Relaxed structures: Pnma GeS(100) on P42/nmc ZrO2(101)

3 cells of GeS(100) on 2 of ZrO2(101), with [010] along [010]; the film is strained by −0.2% and −4.4% in the plane and +0.9% along its normal. The learned potential PET-MAD placed the film on the substrate, for up to three pairs of terminations. DFT then relaxed up to 6 Å on each side of the interface, with the rest of the substrate held and the rest of the film rigid, and the same atoms of each slab alone.

The interface (30 Ge, 56 O, 30 S and 28 Zr atoms), relaxed in r2SCAN+rVV10:
144
Lattice="3.5958 0 0 0 12.6463 0 0 0 60.48" pbc="T T F"
O 1.778 5.756 7.23
O 1.778 12.079 7.23
O 0.002 2.259 7.446
O 0.002 8.582 7.446
Zr 1.793 1.315 8.06
Zr 1.793 7.638 8.06
Zr 0.019 4.576 8.176
Zr 0.019 10.899 8.176
O 1.805 3.701 8.748
O 1.805 10.024 8.748
O 3.587 0.112 9.008
O 3.587 6.435 9.008
O 1.793 1.536 10.144
O 1.793 7.86 10.144
O 0.005 4.298 10.412
O 0.005 10.621 10.412
Zr 1.799 3.415 11.005
Zr 1.799 9.738 11.005
Zr 0.002 0.289 11.059
Zr 0.002 6.612 11.059
O 1.799 5.743 11.631
O 1.799 12.066 11.631
O 3.595 2.171 11.911
O 3.595 8.494 11.911
O 1.798 3.611 13.094
O 1.798 9.934 13.094
O 0 0.022 13.389
O 0 6.346 13.389
Zr 0 2.328 13.981
Zr 1.798 5.489 13.981
Zr 0 8.651 13.981
Zr 1.798 11.812 13.981
O 1.798 1.471 14.573
O 1.798 7.795 14.573
O 0 4.206 14.868
O 0 10.53 14.868
O 1.798 5.655 16.052
O 1.798 11.978 16.052
O 0 2.067 16.347
O 0 8.39 16.347
Zr 1.798 1.211 16.939
Zr 0 4.372 16.939
Zr 1.798 7.534 16.939
Zr 0 10.696 16.939
O 1.798 3.516 17.531
O 1.798 9.839 17.531
O 0 6.251 17.826
O 0 12.574 17.826
O 1.798 1.377 19.009
O 1.798 7.7 19.009
O 0 4.112 19.304
O 0 10.435 19.304
Zr 0 0.094 19.896
Zr 1.798 3.256 19.896
Zr 0 6.417 19.896
Zr 1.798 9.579 19.896
O 1.798 5.561 20.488
O 1.798 11.884 20.488
O 0 1.973 20.783
O 0 8.296 20.783
O 1.798 3.428 21.979
O 1.798 9.734 21.958
O 3.595 6.169 22.25
O 3.595 12.49 22.268
Zr 1.798 11.594 22.819
Zr 3.594 2.17 22.851
Zr 1.798 5.342 22.873
Zr 3.595 8.44 22.865
O 1.797 7.593 23.441
O 1.797 1.306 23.482
O 3.595 4.074 23.719
O 0.001 10.317 23.737
O 1.8 11.807 24.859
O 1.796 5.49 24.957
O 3.595 1.948 25.129
O 3.595 8.041 25.214
Zr 1.794 1.024 25.702
Zr 0.002 4.144 25.757
Zr 3.595 10.611 25.799
Zr 1.795 7.373 25.901
O 1.797 9.629 26.242
O 1.798 3.266 26.396
O 0.003 12.512 26.569
O 0 5.98 26.844
S 1.796 7.76 28.727
Ge 3.595 6.053 28.819
Ge 3.594 10.736 28.903
Ge 3.593 2.254 29.228
S 1.796 12.261 29.311
S 1.795 3.813 29.565
S 3.594 9.892 31.094
Ge 1.797 8.245 31.24
S 3.593 1.545 31.512
S 3.592 6.005 31.706
Ge 1.795 12.588 31.745
Ge 1.794 4.452 31.997
Ge 3.593 3.253 34.458
Ge 3.593 7.469 34.458
Ge 3.593 11.684 34.458
S 1.793 1.659 34.742
S 1.793 5.874 34.742
S 1.793 10.09 34.742
S 3.591 3.765 36.848
S 3.591 7.98 36.848
S 3.591 12.195 36.848
Ge 1.79 1.147 37.133
Ge 1.79 5.362 37.133
Ge 1.79 9.577 37.133
Ge 3.584 2.087 39.762
Ge 3.584 6.302 39.762
Ge 3.584 10.518 39.762
S 1.79 3.681 40.054
S 1.79 7.896 40.054
S 1.79 12.111 40.054
S 3.587 1.574 42.146
S 3.587 5.79 42.146
S 3.587 10.005 42.146
Ge 1.792 4.194 42.439
Ge 1.792 8.409 42.439
Ge 1.792 12.624 42.439
Ge 3.593 3.253 45.071
Ge 3.593 7.469 45.071
Ge 3.593 11.684 45.071
S 1.793 1.659 45.355
S 1.793 5.874 45.355
S 1.793 10.09 45.355
S 3.591 3.765 47.461
S 3.591 7.98 47.461
S 3.591 12.195 47.461
Ge 1.79 1.147 47.746
Ge 1.79 5.362 47.746
Ge 1.79 9.577 47.746
Ge 3.578 2.021 50.481
Ge 3.578 6.236 50.481
Ge 3.578 10.452 50.481
S 1.784 3.619 50.775
S 1.784 7.835 50.775
S 1.784 12.05 50.775
S 3.585 1.499 52.833
S 3.585 5.715 52.833
S 3.585 9.93 52.833
Ge 1.787 4.12 53.14
Ge 1.787 8.336 53.14
Ge 1.787 12.551 53.14

The strained slab of Pnma GeS(100) alone (30 Ge and 30 S atoms), relaxed in r2SCAN+rVV10:
60
Lattice="3.5958 0 0 0 12.6463 0 0 0 38.4" pbc="T T F"
Ge 3.583 2.051 7.202
Ge 3.583 6.267 7.204
Ge 3.582 10.48 7.202
S 1.785 3.648 7.487
S 1.784 7.864 7.488
S 1.784 12.078 7.487
S 3.583 1.549 9.557
S 3.583 5.766 9.559
S 3.583 9.98 9.558
Ge 1.785 4.17 9.85
Ge 1.785 12.6 9.85
Ge 1.785 8.385 9.85
Ge 3.586 3.272 12.564
Ge 3.586 7.488 12.564
Ge 3.586 11.703 12.564
S 1.786 1.678 12.849
S 1.786 5.893 12.849
S 1.786 10.109 12.849
S 3.583 3.784 14.955
S 3.583 7.999 14.955
S 3.583 12.215 14.955
Ge 1.783 1.166 15.239
Ge 1.783 5.381 15.239
Ge 1.783 9.597 15.239
Ge 3.577 2.106 17.868
Ge 3.577 6.322 17.868
Ge 3.577 10.537 17.868
S 1.782 3.7 18.161
S 1.782 7.915 18.161
S 1.782 12.131 18.161
S 3.58 1.594 20.253
S 3.58 5.809 20.253
S 3.58 10.025 20.253
Ge 1.785 4.213 20.546
Ge 1.785 8.428 20.546
Ge 1.785 12.643 20.546
Ge 3.586 3.272 23.178
Ge 3.586 7.488 23.178
Ge 3.586 11.703 23.178
S 1.786 1.678 23.462
S 1.786 5.893 23.462
S 1.786 10.109 23.462
S 3.583 3.784 25.568
S 3.583 7.999 25.568
S 3.583 12.215 25.568
Ge 1.783 1.166 25.852
Ge 1.783 5.381 25.852
Ge 1.783 9.597 25.852
Ge 3.57 2.04 28.588
Ge 3.57 6.256 28.588
Ge 3.57 10.471 28.588
S 1.777 3.639 28.881
S 1.777 7.854 28.881
S 1.777 12.069 28.881
S 3.577 1.518 30.939
S 3.577 5.734 30.939
S 3.577 9.949 30.939
Ge 1.779 4.139 31.247
Ge 1.779 8.355 31.247
Ge 1.779 12.57 31.247
